Relaxed structures from a DFT study of Si on N's site in GaN (P63mc)

They can include metastable forms and reference structures, such as a clean host or a free molecule. Learned potentials proposed many of the starting structures, and made any amorphous part.

A periodic cell (Ga150N149Si, net moment 1 μB), relaxed in HSE06:
300
Lattice="15.9242 0 0 -7.9621 13.7908 0 0 0 15.534" pbc="T T T"
Ga -0.004 1.825 0
Ga 3.18 1.837 0.002
Ga 12.741 1.84 0.001
Ga 1.622 4.525 0.005
Ga -1.608 4.551 0.003
Ga 7.966 4.6 -0.001
Ga 3.18 7.342 0.002
Ga -3.162 7.367 0.004
Ga -4.821 10.123 0.002
Ga 4.83 10.116 0.002
Ga 7.963 10.115 0
Ga -6.383 12.874 0
Ga -3.232 12.935 0.005
Ga -0.013 12.879 0.002
Ga 3.215 12.92 0.002
Ga 6.373 12.873 0
Ga 0.053 7.103 0.115
Ga -1.78 10.293 0.118
Ga 1.837 10.264 0.137
N -0.003 1.831 1.954
N 3.18 1.836 1.956
N 6.367 1.842 1.951
N 9.555 1.843 1.952
N 12.739 1.835 1.953
N -1.598 4.58 1.958
N 1.598 4.576 1.961
N 4.778 4.594 1.951
N 7.963 4.598 1.953
N 11.148 4.597 1.951
N -3.18 7.358 1.962
N 3.184 7.351 1.96
N 6.372 7.355 1.952
N 9.554 7.356 1.952
N -4.793 10.117 1.957
N 1.632 10.138 2.036
N 4.784 10.112 1.955
N 7.959 10.115 1.953
N -6.377 12.872 1.954
N -3.199 12.887 1.961
N -0.005 12.875 1.96
N 3.187 12.879 1.956
N 6.367 12.87 1.953
N 0.005 7.285 2.051
N -1.649 10.153 2.051
Ga -0.016 9.184 2.55
Ga 1.589 0.917 2.592
Ga 4.772 0.93 2.596
Ga 7.96 0.93 2.586
Ga 11.147 0.927 2.593
Ga 14.33 0.917 2.592
Ga -0.001 3.668 2.593
Ga 3.191 3.668 2.596
Ga 6.372 3.68 2.588
Ga 9.555 3.681 2.589
Ga 12.733 3.67 2.593
Ga -1.613 6.409 2.624
Ga 1.616 6.404 2.632
Ga 4.784 6.43 2.586
Ga 7.964 6.435 2.589
Ga 11.145 6.435 2.585
Ga -3.217 9.189 2.624
Ga 3.213 9.176 2.627
Ga 6.376 9.19 2.593
Ga 9.546 9.193 2.593
Ga -4.786 11.956 2.593
Ga -1.607 11.99 2.632
Ga 1.59 11.987 2.628
Ga 4.777 11.953 2.592
Ga 7.959 11.952 2.592
N 1.591 0.919 4.545
N 4.776 0.926 4.546
N 7.962 0.928 4.539
N 11.145 0.922 4.543
N 14.329 0.918 4.544
N -0.001 3.672 4.544
N 3.189 3.674 4.546
N 6.371 3.679 4.542
N 9.554 3.679 4.542
N 12.734 3.673 4.544
N 4.784 6.432 4.539
N 7.962 6.435 4.542
N 11.14 6.432 4.538
N -0.003 9.193 4.523
N 6.371 9.192 4.543
N 9.548 9.192 4.543
N -4.782 11.954 4.544
N 4.777 11.952 4.542
N 7.959 11.951 4.544
N -1.606 6.424 4.566
N 1.606 6.423 4.571
N -3.201 9.188 4.566
N 3.195 9.187 4.564
N -1.597 11.971 4.571
N 1.591 11.965 4.565
Ga -0.002 1.835 5.181
Ga 3.183 1.838 5.183
Ga 6.369 1.843 5.18
Ga 9.554 1.843 5.18
Ga 12.738 1.838 5.182
Ga -1.595 4.585 5.184
Ga 1.594 4.582 5.186
Ga 4.78 4.595 5.18
Ga 7.962 4.598 5.179
Ga 11.145 4.597 5.179
Ga -3.197 7.348 5.185
Ga 3.197 7.346 5.187
Ga -0.001 7.353 5.164
Ga 6.372 7.353 5.18
Ga 9.553 7.354 5.179
Ga -4.789 10.117 5.184
Ga -1.595 10.114 5.164
Ga 1.588 10.111 5.166
Ga 4.785 10.116 5.183
Ga 7.96 10.113 5.181
Ga -6.374 12.872 5.181
Ga -3.197 12.88 5.186
Ga -0.002 12.888 5.187
Ga 3.191 12.878 5.184
Ga 6.369 12.871 5.18
N -0.002 1.835 7.132
N 3.183 1.838 7.133
N 6.369 1.841 7.132
N 9.554 1.841 7.132
N 12.739 1.838 7.132
N -1.594 4.585 7.13
N 1.592 4.584 7.131
N 4.778 4.596 7.132
N 7.962 4.598 7.132
N 11.146 4.597 7.132
N -3.195 7.35 7.126
N 0 7.35 7.119
N 3.195 7.349 7.127
N 6.371 7.354 7.132
N 9.553 7.355 7.132
N -4.788 10.118 7.13
N -1.597 10.116 7.119
N 1.595 10.115 7.12
N 4.786 10.117 7.129
N 7.961 10.114 7.132
N -6.374 12.872 7.132
N -3.196 12.878 7.131
N 0 12.884 7.127
N 3.192 12.877 7.129
N 6.37 12.872 7.131
Ga -1.601 6.428 7.743
Ga 1.6 6.427 7.742
Ga -3.196 9.191 7.743
Ga -0.002 9.193 7.741
Ga 3.194 9.189 7.743
Ga -1.596 11.963 7.742
Ga 1.593 11.963 7.743
Ga 1.591 0.919 7.768
Ga 4.776 0.923 7.769
Ga 7.962 0.926 7.772
Ga 11.146 0.923 7.769
Ga 14.331 0.919 7.768
Ga -0.001 3.673 7.769
Ga 3.187 3.675 7.769
Ga 6.37 3.679 7.769
Ga 9.554 3.679 7.769
Ga 12.737 3.676 7.769
Ga 4.782 6.433 7.772
Ga 7.963 6.436 7.769
Ga 11.143 6.434 7.772
Ga 6.372 9.193 7.769
Ga 9.551 9.193 7.769
Ga -4.782 11.954 7.769
Ga 4.779 11.953 7.768
Ga 7.961 11.952 7.768
N 1.591 0.919 9.719
N 4.777 0.925 9.719
N 7.962 0.925 9.723
N 11.147 0.924 9.72
N 14.331 0.918 9.72
N -0.001 3.675 9.719
N 3.189 3.675 9.719
N 6.371 3.679 9.721
N 9.555 3.68 9.721
N 12.736 3.676 9.72
N -1.611 6.422 9.686
N 1.612 6.421 9.685
N 4.781 6.434 9.723
N 7.963 6.436 9.721
N 11.146 6.436 9.723
N -3.206 9.186 9.686
N -0.001 9.194 9.694
N 3.205 9.184 9.687
N 6.373 9.192 9.72
N 9.551 9.193 9.721
N -4.78 11.953 9.719
N -1.596 11.977 9.685
N 1.593 11.975 9.686
N 4.777 11.952 9.719
N 7.961 11.952 9.72
Ga 0.001 7.318 10.271
Ga -3.181 7.357 10.349
Ga 3.184 7.354 10.347
Ga -1.624 10.134 10.271
Ga 1.621 10.131 10.267
Ga -0.002 12.872 10.346
Ga -0.001 1.838 10.356
Ga 3.183 1.838 10.354
Ga 6.369 1.841 10.357
Ga 9.554 1.842 10.357
Ga 12.74 1.839 10.355
Ga -1.594 4.595 10.352
Ga 1.595 4.592 10.35
Ga 4.778 4.596 10.358
Ga 7.963 4.598 10.357
Ga 11.147 4.599 10.358
Ga 6.371 7.354 10.357
Ga 9.556 7.355 10.358
Ga -4.78 10.113 10.352
Ga 4.78 10.112 10.351
Ga 7.962 10.114 10.355
Ga -6.371 12.872 10.356
Ga -3.188 12.877 10.35
Ga 3.185 12.876 10.35
Ga 6.369 12.871 10.355
N 0.006 7.291 12.191
N 1.648 10.147 12.191
N -1.644 10.151 12.192
N -0.002 1.835 12.308
N 3.181 1.837 12.304
N 6.371 1.841 12.31
N 9.553 1.842 12.31
N 12.74 1.839 12.306
N -1.593 4.591 12.305
N 1.595 4.586 12.301
N 4.778 4.598 12.31
N 7.964 4.599 12.309
N 11.149 4.602 12.311
N -3.172 7.363 12.309
N 3.179 7.358 12.307
N 6.371 7.354 12.31
N 9.559 7.355 12.311
N -4.781 10.116 12.305
N 4.782 10.113 12.305
N 7.962 10.114 12.306
N -6.374 12.872 12.308
N -3.193 12.88 12.301
N -0.001 12.867 12.307
N 3.187 12.878 12.305
N 6.369 12.871 12.308
Ga 0.004 9.196 12.625
Ga 1.591 0.919 12.942
Ga 4.774 0.924 12.939
Ga 7.962 0.917 12.945
Ga 11.147 0.924 12.937
Ga 14.33 0.919 12.942
Ga 0.001 3.674 12.941
Ga 3.187 3.673 12.94
Ga 6.372 3.68 12.944
Ga 9.556 3.682 12.944
Ga 12.74 3.678 12.94
Ga -1.573 6.437 12.935
Ga 1.583 6.429 12.936
Ga 4.774 6.438 12.945
Ga 7.966 6.437 12.944
Ga 11.159 6.443 12.947
Ga -3.172 9.21 12.935
Ga 3.175 9.202 12.924
Ga 6.373 9.193 12.937
Ga 9.555 9.195 12.94
Ga -1.603 11.948 12.935
Ga 1.594 11.942 12.924
Ga -4.779 11.955 12.94
Ga 4.776 11.952 12.938
Ga 7.961 11.951 12.942
Si -0.026 9.176 14.846
N 1.589 0.917 14.897
N 7.965 0.928 14.899
N 11.151 0.942 14.891
N 14.327 0.915 14.897
N 4.766 0.955 14.891
N 0.001 3.657 14.899
N 3.209 3.651 14.891
N 6.377 3.684 14.897
N 9.557 3.685 14.897
N 12.727 3.662 14.893
N 1.655 6.324 14.893
N -1.606 6.373 14.899
N 4.783 6.437 14.9
N 7.969 6.436 14.897
N 11.16 6.444 14.902
N -3.237 9.214 14.9
N 3.239 9.196 14.894
N 6.388 9.187 14.892
N 9.537 9.192 14.893
N -4.793 11.963 14.899
N 1.623 12.008 14.893
N 4.781 11.955 14.898
N 7.957 11.951 14.897
N -1.656 12.064 14.893
Ga 6.369 1.847 15.53
Ga 9.553 1.849 15.531
Ga 4.782 4.595 15.53
Ga 11.15 4.603 15.531
Ga 6.376 7.35 15.532
Ga 9.561 7.355 15.531

A periodic cell (Ga150N149Si, charge -1), relaxed in HSE06:
300
Lattice="15.9242 0 0 -7.9621 13.7908 0 0 0 15.534" pbc="T T T"
Ga 3.179 1.846 0.005
Ga 6.369 1.845 0.003
Ga 9.56 1.846 0.005
Ga 12.74 1.839 -0.002
Ga 1.595 4.589 0.005
Ga 4.778 4.598 0.003
Ga 7.961 4.598 0.003
Ga 11.144 4.589 0.005
Ga -3.195 7.328 0.028
Ga 0.01 7.328 0.028
Ga 3.189 7.353 0.003
Ga 6.369 7.355 0.003
Ga 9.549 7.353 0.003
Ga -4.806 10.119 0.028
Ga 1.621 10.119 0.028
Ga 4.785 10.115 0.005
Ga 7.953 10.115 0.005
Ga -3.204 12.894 0.028
Ga 0.018 12.894 0.028
Ga 6.369 12.873 -0.002
N -1.593 4.588 1.949
N -1.593 10.114 1.922
N -6.378 12.877 1.949
N 3.193 12.877 1.949
N -0.002 1.838 1.953
N 3.179 1.843 1.957
N 6.369 1.844 1.956
N 9.559 1.843 1.957
N 12.74 1.838 1.953
N 1.593 4.591 1.957
N 4.777 4.597 1.957
N 7.962 4.597 1.957
N 11.146 4.591 1.957
N -3.188 7.337 1.975
N 0.002 7.337 1.975
N 3.188 7.353 1.956
N 6.369 7.356 1.957
N 9.55 7.353 1.956
N -4.795 10.121 1.975
N 1.609 10.121 1.975
N 4.782 10.116 1.957
N 7.956 10.116 1.957
N -3.2 12.883 1.975
N 0.014 12.884 1.975
N 6.369 12.873 1.953
Ga 1.589 0.92 2.59
Ga 4.775 0.929 2.593
Ga 7.964 0.929 2.593
Ga 11.149 0.92 2.59
Ga 14.331 0.92 2.589
Ga -0.002 3.675 2.59
Ga 3.184 3.678 2.594
Ga 6.369 3.68 2.592
Ga 9.554 3.678 2.594
Ga 12.74 3.675 2.59
Ga -1.593 6.422 2.592
Ga 1.599 6.43 2.593
Ga 4.778 6.435 2.592
Ga 7.96 6.435 2.592
Ga 11.139 6.43 2.593
Ga -3.183 9.196 2.562
Ga -0.003 9.196 2.562
Ga 3.194 9.191 2.593
Ga 6.369 9.194 2.594
Ga 9.545 9.191 2.593
Ga -1.593 11.949 2.562
Ga -4.79 11.959 2.592
Ga 1.604 11.959 2.592
Ga 4.779 11.955 2.59
Ga 7.96 11.955 2.59
N 1.59 0.921 4.543
N 4.776 0.932 4.54
N 7.962 0.932 4.54
N 11.148 0.921 4.543
N 14.331 0.92 4.543
N -0.001 3.676 4.543
N 3.185 3.678 4.545
N 6.369 3.681 4.544
N 9.553 3.678 4.545
N 12.739 3.676 4.543
N -1.593 6.424 4.535
N 1.602 6.429 4.54
N 4.779 6.435 4.544
N 7.959 6.435 4.544
N 11.137 6.429 4.54
N -3.19 9.192 4.522
N 0.004 9.192 4.522
N 3.195 9.189 4.54
N 6.369 9.193 4.545
N 9.543 9.189 4.54
N -4.789 11.959 4.535
N -1.593 11.957 4.522
N 1.603 11.959 4.535
N 4.778 11.954 4.543
N 7.96 11.954 4.543
Ga -1.593 10.114 5.146
Ga -0.001 1.839 5.181
Ga 3.183 1.84 5.181
Ga 6.369 1.842 5.179
Ga 9.556 1.84 5.181
Ga 12.739 1.839 5.181
Ga -1.593 4.594 5.183
Ga 1.592 4.595 5.181
Ga 4.777 4.598 5.18
Ga 7.961 4.598 5.18
Ga 11.146 4.595 5.181
Ga -3.187 7.347 5.151
Ga 0.001 7.347 5.151
Ga 3.187 7.354 5.179
Ga 6.369 7.355 5.18
Ga 9.551 7.354 5.179
Ga -4.786 10.117 5.151
Ga 1.6 10.117 5.151
Ga 4.779 10.115 5.181
Ga 7.96 10.115 5.181
Ga -6.373 12.874 5.183
Ga -3.192 12.877 5.151
Ga 0.006 12.877 5.151
Ga 3.187 12.874 5.183
Ga 6.369 12.872 5.181
N -0.001 1.839 7.133
N 3.181 1.841 7.13
N 6.369 1.841 7.129
N 9.557 1.841 7.13
N 12.739 1.839 7.133
N -1.593 4.594 7.134
N 1.592 4.593 7.13
N 4.777 4.598 7.131
N 7.961 4.598 7.131
N 11.146 4.593 7.13
N -3.187 7.333 7.092
N 0.002 7.333 7.092
N 3.186 7.355 7.129
N 6.369 7.355 7.131
N 9.553 7.355 7.129
N -4.799 10.123 7.092
N -1.593 10.114 7.096
N 1.613 10.123 7.092
N 4.78 10.115 7.13
N 7.958 10.115 7.13
N -6.373 12.873 7.134
N -3.204 12.885 7.092
N 0.018 12.885 7.092
N 3.187 12.873 7.134
N 6.369 12.872 7.133
Ga -3.213 9.178 7.685
Ga 0.028 9.178 7.685
Ga -1.593 11.985 7.685
Ga 1.592 0.919 7.771
Ga 4.775 0.92 7.764
Ga 7.963 0.92 7.764
Ga 11.146 0.919 7.771
Ga 14.331 0.92 7.77
Ga -0.001 3.678 7.771
Ga 3.184 3.678 7.767
Ga 6.369 3.677 7.768
Ga 9.554 3.678 7.767
Ga 12.739 3.678 7.771
Ga -1.593 6.441 7.761
Ga 1.591 6.435 7.764
Ga 4.776 6.436 7.768
Ga 7.962 6.436 7.768
Ga 11.147 6.435 7.764
Ga 3.185 9.196 7.764
Ga 6.369 9.194 7.767
Ga 9.553 9.196 7.764
Ga -4.774 11.95 7.761
Ga 1.588 11.95 7.761
Ga 4.776 11.953 7.771
Ga 7.962 11.953 7.771
N -3.244 9.161 9.598
N 0.058 9.161 9.598
N -1.593 12.019 9.598
N 1.592 0.918 9.722
N 4.774 0.929 9.712
N 7.964 0.929 9.712
N 11.147 0.918 9.722
N 14.331 0.92 9.721
N -0.002 3.678 9.722
N 3.186 3.679 9.716
N 6.369 3.681 9.719
N 9.552 3.679 9.716
N 12.74 3.678 9.722
N -1.593 6.445 9.717
N 1.598 6.43 9.712
N 4.779 6.435 9.719
N 7.959 6.435 9.719
N 11.14 6.43 9.712
N 3.193 9.192 9.712
N 6.369 9.192 9.716
N 9.545 9.192 9.712
N -4.77 11.948 9.717
N 1.584 11.948 9.717
N 4.776 11.954 9.722
N 7.963 11.954 9.722
Ga -1.593 10.114 10.08
Ga 0 1.839 10.358
Ga 3.185 1.841 10.353
Ga 6.369 1.839 10.353
Ga 9.553 1.841 10.353
Ga 12.739 1.839 10.358
Ga -1.593 4.609 10.36
Ga 1.594 4.597 10.353
Ga 4.776 4.597 10.355
Ga 7.962 4.597 10.355
Ga 11.145 4.597 10.353
Ga -3.192 7.371 10.354
Ga 0.006 7.371 10.354
Ga 3.184 7.355 10.353
Ga 6.369 7.356 10.355
Ga 9.554 7.356 10.353
Ga -4.767 10.1 10.354
Ga 1.581 10.1 10.354
Ga 4.778 10.112 10.353
Ga 7.961 10.112 10.353
Ga -6.36 12.866 10.36
Ga -3.168 12.87 10.354
Ga -0.018 12.87 10.354
Ga 3.175 12.866 10.36
Ga 6.369 12.872 10.358
N -0.004 1.837 12.31
N 12.742 1.837 12.31
N 3.164 1.865 12.304
N 6.369 1.861 12.311
N 9.575 1.865 12.304
N -1.593 4.596 12.313
N 1.604 4.567 12.304
N 4.778 4.598 12.309
N 7.96 4.598 12.309
N 11.134 4.567 12.304
N -3.249 7.262 12.306
N 0.064 7.262 12.306
N 3.203 7.344 12.311
N 9.535 7.344 12.311
N 6.369 7.354 12.309
N -4.891 10.105 12.306
Si -1.593 10.114 12.286
N 1.705 10.105 12.306
N 4.809 10.119 12.304
N 7.929 10.119 12.304
N -6.372 12.873 12.313
N 3.186 12.873 12.313
N 6.369 12.876 12.31
N -3.234 12.974 12.306
N 0.048 12.974 12.306
Ga 1.591 0.919 12.941
Ga 11.148 0.919 12.941
Ga 14.331 0.92 12.943
Ga 4.752 0.977 12.948
Ga 7.986 0.977 12.948
Ga -0.002 3.677 12.941
Ga 3.186 3.679 12.947
Ga 6.369 3.688 12.946
Ga 9.552 3.679 12.947
Ga 12.74 3.677 12.941
Ga 1.629 6.386 12.948
Ga 4.786 6.431 12.946
Ga 7.952 6.431 12.946
Ga 11.109 6.386 12.948
Ga -1.593 6.455 12.94
Ga 3.246 9.187 12.948
Ga 6.369 9.192 12.947
Ga 9.492 9.187 12.948
Ga -4.762 11.943 12.94
Ga 1.576 11.943 12.94
Ga 4.777 11.954 12.941
Ga 7.962 11.954 12.941
Ga -3.381 9.081 13.031
Ga 0.195 9.081 13.031
Ga -1.593 12.178 13.031
N 1.591 0.923 14.897
N 4.77 0.94 14.906
N 7.969 0.94 14.906
N 11.148 0.923 14.897
N 14.331 0.92 14.899
N 0.001 3.676 14.897
N 3.187 3.68 14.902
N 6.369 3.683 14.901
N 9.551 3.68 14.902
N 12.737 3.676 14.897
N -1.593 6.436 14.904
N 1.606 6.42 14.906
N 4.782 6.433 14.901
N 7.957 6.433 14.901
N 11.132 6.42 14.906
N 3.205 9.19 14.906
N 6.369 9.191 14.902
N 9.533 9.19 14.906
N -4.778 11.953 14.904
N 1.592 11.953 14.904
N 4.78 11.952 14.897
N 7.959 11.952 14.897
N -3.248 9.158 14.991
N 0.062 9.158 14.991
N -1.593 12.025 14.991
Ga -0.001 1.839 15.532
Ga -1.593 4.595 15.527
Ga -1.593 10.114 15.459
Ga -6.372 12.873 15.527
Ga 3.186 12.873 15.527

A periodic cell (Ga150N149Si, net moment 1 μB), relaxed in DD-r2SCAN (18.4% exact exchange):
300
Lattice="15.8551 0 0 -7.9275 13.7309 0 0 0 15.4707" pbc="T T T"
Ga -0.004 1.817 0
Ga 3.166 1.829 0.002
Ga 12.686 1.832 0
Ga -1.6 4.532 0.002
Ga 1.615 4.505 0.005
Ga -3.148 7.335 0.003
Ga 3.168 7.31 0.001
Ga -4.8 10.079 0.002
Ga 4.809 10.072 0.002
Ga 7.929 10.071 0
Ga -6.355 12.819 0
Ga -0.012 12.824 0.001
Ga 6.345 12.817 0
Ga -3.218 12.879 0.005
Ga 3.201 12.864 0.002
Ga 0.056 7.073 0.113
Ga -1.769 10.249 0.117
Ga 1.827 10.217 0.139
N -0.003 1.823 1.945
N 3.166 1.828 1.947
N 6.339 1.834 1.943
N 9.514 1.835 1.943
N 12.684 1.827 1.944
N -1.591 4.56 1.949
N 4.757 4.574 1.942
N 7.929 4.578 1.944
N 11.1 4.577 1.943
N 6.345 7.323 1.943
N 9.513 7.325 1.943
N -4.772 10.073 1.948
N 4.763 10.068 1.947
N 7.924 10.071 1.944
N -6.35 12.816 1.945
N 3.173 12.823 1.947
N 6.339 12.814 1.944
N 1.591 4.556 1.952
N -3.166 7.326 1.952
N 0.005 7.254 2.042
N 3.17 7.319 1.951
N -1.641 10.109 2.042
N 1.625 10.094 2.03
N -3.185 12.831 1.952
N -0.004 12.819 1.951
Ga -0.015 9.144 2.542
Ga 1.582 0.913 2.582
Ga 4.752 0.927 2.585
Ga 7.926 0.926 2.575
Ga 11.098 0.923 2.583
Ga 14.267 0.913 2.581
Ga -0.001 3.652 2.582
Ga 3.178 3.653 2.585
Ga 6.344 3.664 2.578
Ga 9.514 3.665 2.578
Ga 12.678 3.655 2.582
Ga -1.606 6.382 2.612
Ga 1.61 6.377 2.62
Ga 4.763 6.402 2.575
Ga 7.93 6.408 2.578
Ga 11.097 6.407 2.574
Ga -3.203 9.149 2.612
Ga 3.199 9.136 2.617
Ga 6.348 9.151 2.582
Ga 9.504 9.153 2.582
Ga -4.765 11.904 2.582
Ga -1.599 11.938 2.621
Ga 1.584 11.935 2.618
Ga 4.757 11.901 2.581
Ga 7.924 11.9 2.581
N 1.584 0.915 4.525
N 4.755 0.922 4.527
N 7.927 0.924 4.519
N 11.097 0.918 4.524
N 14.267 0.914 4.524
N -0.001 3.656 4.525
N 3.175 3.658 4.527
N 6.344 3.663 4.522
N 9.512 3.663 4.522
N 12.679 3.657 4.524
N -1.599 6.397 4.547
N 4.763 6.404 4.519
N 7.928 6.407 4.522
N 11.092 6.404 4.519
N -3.187 9.149 4.546
N 3.181 9.147 4.545
N -0.003 9.153 4.506
N 6.343 9.152 4.524
N 9.507 9.153 4.524
N -4.762 11.902 4.525
N 1.584 11.913 4.546
N 4.756 11.9 4.523
N 7.925 11.899 4.524
N 1.599 6.395 4.551
N -1.59 11.919 4.552
Ga -0.001 7.32 5.143
Ga -1.588 10.07 5.143
Ga 1.581 10.067 5.145
Ga -0.002 1.827 5.159
Ga 3.169 1.83 5.162
Ga 6.342 1.835 5.159
Ga 9.512 1.835 5.158
Ga 12.683 1.83 5.16
Ga -1.588 4.565 5.162
Ga 1.587 4.562 5.164
Ga 4.759 4.575 5.159
Ga 7.928 4.578 5.157
Ga 11.096 4.577 5.158
Ga -3.183 7.316 5.163
Ga 3.184 7.314 5.166
Ga 6.345 7.321 5.158
Ga 9.511 7.322 5.158
Ga -4.768 10.073 5.162
Ga 4.765 10.072 5.162
Ga 7.926 10.069 5.16
Ga -6.346 12.816 5.159
Ga -3.183 12.825 5.164
Ga -0.002 12.832 5.166
Ga 3.178 12.822 5.163
Ga 6.341 12.815 5.159
N -0.002 1.827 7.102
N 3.169 1.83 7.103
N 6.341 1.833 7.102
N 9.513 1.833 7.102
N 12.683 1.83 7.103
N -1.587 4.565 7.1
N 1.586 4.564 7.101
N 4.758 4.576 7.102
N 7.928 4.578 7.102
N 11.098 4.577 7.102
N -3.181 7.318 7.096
N 0 7.318 7.09
N 3.181 7.317 7.098
N 6.343 7.323 7.102
N 9.512 7.323 7.102
N -4.768 10.075 7.1
N -1.591 10.072 7.09
N 1.588 10.072 7.091
N 4.765 10.074 7.099
N 7.926 10.07 7.103
N -6.346 12.816 7.102
N -3.182 12.823 7.101
N 0 12.828 7.098
N 3.179 12.821 7.1
N 6.342 12.816 7.102
Ga 1.584 0.915 7.736
Ga 4.755 0.919 7.737
Ga 7.927 0.922 7.74
Ga 11.098 0.919 7.737
Ga 14.268 0.914 7.736
Ga -0.001 3.657 7.737
Ga 3.173 3.659 7.737
Ga 6.343 3.663 7.737
Ga 9.513 3.663 7.737
Ga 12.681 3.66 7.737
Ga -1.594 6.4 7.711
Ga 1.593 6.399 7.71
Ga 4.761 6.405 7.74
Ga 7.928 6.408 7.737
Ga 11.095 6.406 7.74
Ga 3.18 9.15 7.712
Ga -3.182 9.151 7.711
Ga -0.002 9.153 7.709
Ga 6.344 9.153 7.737
Ga 9.51 9.153 7.738
Ga -4.762 11.902 7.737
Ga -1.589 11.912 7.71
Ga 1.586 11.911 7.712
Ga 4.758 11.901 7.737
Ga 7.926 11.9 7.736
N -1.604 6.394 9.645
N 1.605 6.393 9.644
N -3.192 9.146 9.646
N 3.191 9.144 9.647
N -1.589 11.925 9.645
N 1.586 11.923 9.647
N 1.584 0.915 9.679
N 4.756 0.921 9.679
N 7.927 0.921 9.683
N 11.098 0.92 9.68
N 14.269 0.914 9.68
N -0.001 3.659 9.678
N 3.175 3.659 9.679
N 6.344 3.663 9.681
N 9.514 3.664 9.681
N 12.681 3.659 9.68
N 4.76 6.406 9.683
N 7.929 6.408 9.681
N 11.097 6.408 9.683
N -0.001 9.153 9.653
N 6.345 9.152 9.68
N 9.51 9.153 9.68
N -4.759 11.901 9.679
N 4.756 11.9 9.679
N 7.926 11.9 9.68
Ga 0.001 7.286 10.228
Ga -1.617 10.089 10.228
Ga 1.613 10.086 10.226
Ga -0.001 1.83 10.313
Ga 3.169 1.83 10.312
Ga 6.341 1.833 10.315
Ga 9.513 1.834 10.315
Ga 12.684 1.831 10.312
Ga -1.587 4.575 10.31
Ga 1.588 4.572 10.308
Ga 4.757 4.576 10.315
Ga 7.928 4.578 10.314
Ga 11.099 4.579 10.316
Ga -3.167 7.325 10.307
Ga 3.17 7.322 10.305
Ga 6.344 7.322 10.315
Ga 9.514 7.323 10.316
Ga -4.759 10.069 10.31
Ga 4.759 10.068 10.309
Ga 7.928 10.07 10.313
Ga -6.344 12.816 10.313
Ga -3.174 12.821 10.308
Ga -0.002 12.816 10.304
Ga 3.171 12.82 10.308
Ga 6.341 12.815 10.313
N 0.006 7.258 12.139
N -1.638 10.108 12.14
N 1.64 10.102 12.142
N 1.589 4.565 12.25
N -3.179 12.825 12.25
N -0.002 1.826 12.257
N 3.167 1.829 12.253
N 6.343 1.833 12.259
N 9.512 1.834 12.259
N 12.685 1.831 12.255
N -1.586 4.571 12.254
N 4.758 4.578 12.259
N 7.929 4.579 12.258
N 11.101 4.582 12.26
N -3.157 7.331 12.259
N 3.165 7.326 12.256
N 6.343 7.322 12.259
N 9.518 7.323 12.26
N -4.761 10.072 12.254
N 4.761 10.069 12.255
N 7.928 10.07 12.256
N -6.347 12.816 12.257
N -0.001 12.811 12.256
N 3.173 12.821 12.254
N 6.341 12.815 12.257
Ga 0.001 9.154 12.575
Ga 1.584 0.915 12.889
Ga 4.754 0.92 12.887
Ga 7.927 0.913 12.892
Ga 11.099 0.92 12.885
Ga 14.268 0.915 12.889
Ga 0.001 3.658 12.888
Ga 3.173 3.657 12.887
Ga 6.344 3.664 12.891
Ga 9.515 3.666 12.891
Ga 12.685 3.662 12.887
Ga -1.566 6.409 12.882
Ga 1.576 6.4 12.882
Ga 4.753 6.41 12.892
Ga 7.931 6.409 12.891
Ga 11.111 6.415 12.894
Ga -3.159 9.171 12.882
Ga 3.161 9.162 12.872
Ga 6.345 9.153 12.885
Ga 9.514 9.155 12.887
Ga -4.759 11.903 12.888
Ga -1.596 11.897 12.881
Ga 1.588 11.89 12.872
Ga 4.755 11.9 12.886
Ga 7.926 11.899 12.889
N 1.582 0.913 14.836
N 7.931 0.925 14.838
N 11.102 0.938 14.83
N 14.265 0.911 14.835
N 4.746 0.951 14.83
N 0.001 3.641 14.838
N 3.196 3.635 14.83
N 12.672 3.647 14.832
N 6.35 3.668 14.836
N 9.516 3.67 14.836
N -1.598 6.346 14.838
N 1.649 6.296 14.831
N 4.763 6.409 14.838
N 7.935 6.408 14.836
N 11.112 6.417 14.84
Si -0.025 9.136 14.785
N 6.361 9.148 14.831
N -3.222 9.175 14.838
N 3.224 9.156 14.833
N 9.496 9.152 14.832
N -4.773 11.911 14.838
N 4.76 11.903 14.837
N 7.922 11.899 14.835
N -1.649 12.013 14.831
N 1.616 11.955 14.832
Ga 6.342 1.839 15.466
Ga 9.512 1.842 15.468
Ga 4.761 4.575 15.466
Ga 7.932 4.581 15.469
Ga 11.102 4.584 15.467
Ga 6.349 7.318 15.468
Ga 9.52 7.323 15.468
